Relaxed structures: Pnma FeB(001) on Fm-3m Al(100)

1 cell of FeB(001) on 2 of Al(100), with [010] along [011]; the film is strained by +2.7% and −3.5% in the plane and +0.5% along its normal. The learned potential PET-MAD placed the film on the substrate, for up to three pairs of terminations. DFT then relaxed up to 6 Å on each side of the interface, with the rest of the substrate held and the rest of the film rigid, and the same atoms of each slab alone.

The interface (12 Al, 12 B and 12 Fe atoms), relaxed in r2SCAN+rVV10:
36
Lattice="2.8127 0 0 0 5.6254 0 0 0 38.4" pbc="T T F"
Al 1.404 1.403 7.645
Al 1.404 4.216 7.645
Al 2.81 2.811 9.674
Al 2.81 5.624 9.674
Al 1.406 1.406 11.688
Al 1.406 4.219 11.688
Al 0.002 2.791 13.734
Al 0.002 5.598 13.707
Al 1.41 1.294 15.711
Al 1.41 4.254 15.759
Al 0.006 2.702 17.492
Al 0.009 5.557 18.278
Fe 1.415 1.93 19.441
B 0.009 3.49 19.528
Fe 1.415 4.753 20.397
B 0.009 0.74 20.508
B 1.415 1.13 21.445
Fe 0.009 2.72 21.48
B 1.415 3.955 22.494
Fe 0.009 5.562 22.523
Fe 1.415 1.964 23.483
B 0.009 3.565 23.473
Fe 1.415 4.765 24.535
B 0.009 0.745 24.553
B 1.415 1.146 25.489
Fe 0.009 2.752 25.507
B 1.415 3.959 26.596
Fe 0.009 5.564 26.578
B 0.009 3.558 27.532
Fe 1.415 1.952 27.55
B 0.009 0.745 28.639
Fe 1.415 4.765 28.621
B 1.415 1.146 29.575
Fe 0.009 2.752 29.593
B 1.415 3.959 30.682
Fe 0.009 5.564 30.664

The strained slab of Pnma FeB(001) alone (12 B and 12 Fe atoms), relaxed in r2SCAN+rVV10:
24
Lattice="2.8127 0 0 0 5.6254 0 0 0 25.6" pbc="T T F"
Fe 1.414 2.098 7.266
B 0.008 3.519 7.293
B 0.008 0.729 8.188
Fe 1.414 4.686 8.229
B 1.414 1.072 9.183
Fe 0.008 2.698 9.245
B 1.414 3.901 10.31
Fe 0.008 5.508 10.258
Fe 1.414 1.895 11.252
B 0.008 3.513 11.268
B 0.008 0.711 12.332
Fe 1.414 4.731 12.314
B 1.414 1.112 13.268
Fe 0.008 2.717 13.286
B 1.414 3.925 14.375
Fe 0.008 5.53 14.357
Fe 1.414 1.918 15.329
B 0.008 3.523 15.311
B 0.008 0.711 16.418
Fe 1.414 4.731 16.4
B 1.414 1.112 17.354
Fe 0.008 2.717 17.372
Fe 0.008 5.53 18.443
B 1.414 3.925 18.461

The interface (12 Al, 12 B and 12 Fe atoms), relaxed in r2SCAN+rVV10:
36
Lattice="2.8127 0 0 0 5.6254 0 0 0 38.4" pbc="T T F"
Al 1.404 1.403 7.693
Al 1.404 4.216 7.693
Al 2.81 2.811 9.723
Al 2.81 5.624 9.723
Al 1.406 1.406 11.737
Al 1.406 4.219 11.737
Al 2.809 2.824 13.741
Al 2.809 0.005 13.762
Al 1.399 1.461 15.741
Al 1.399 4.161 15.782
Al 2.804 0.046 17.547
Al 2.802 2.804 18.013
Fe 1.395 0.937 19.513
B 2.802 4.923 19.564
Fe 2.801 3.01 20.509
B 1.395 4.572 20.471
B 1.395 1.796 21.542
Fe 2.802 0.194 21.572
B 2.802 2.191 22.519
Fe 1.395 3.792 22.523
Fe 1.395 0.97 23.587
B 2.802 4.994 23.594
B 1.396 4.597 24.542
Fe 2.802 2.992 24.56
Fe 2.802 0.179 25.63
B 1.396 1.784 25.649
B 2.802 2.186 26.584
Fe 1.396 3.791 26.603
Fe 1.396 0.978 27.673
B 2.802 4.998 27.692
Fe 2.802 2.992 28.646
B 1.396 4.597 28.627
Fe 2.802 0.179 29.716
B 1.396 1.784 29.735
B 2.802 2.186 30.67
Fe 1.396 3.791 30.688

The strained slab of Pnma FeB(001) alone (12 B and 12 Fe atoms), relaxed in r2SCAN+rVV10:
24
Lattice="2.8127 0 0 0 5.6254 0 0 0 25.6" pbc="T T F"
Fe 1.405 0.924 7.302
B 2.812 5.024 7.254
B 1.405 4.491 7.95
Fe 2.812 2.993 8.217
Fe 2.812 0.182 9.265
B 1.406 1.794 9.282
B 2.812 2.178 10.242
Fe 1.406 3.797 10.229
Fe 1.406 0.963 11.303
B 2.812 4.998 11.303
B 1.406 4.595 12.246
Fe 2.812 2.99 12.265
Fe 2.812 0.178 13.335
B 1.406 1.783 13.354
B 2.812 2.184 14.289
Fe 1.406 3.789 14.308
Fe 1.406 0.977 15.378
B 2.812 4.997 15.397
B 1.406 4.595 16.332
Fe 2.812 2.99 16.351
Fe 2.812 0.178 17.421
B 1.406 1.783 17.439
B 2.812 2.184 18.375
Fe 1.406 3.789 18.393
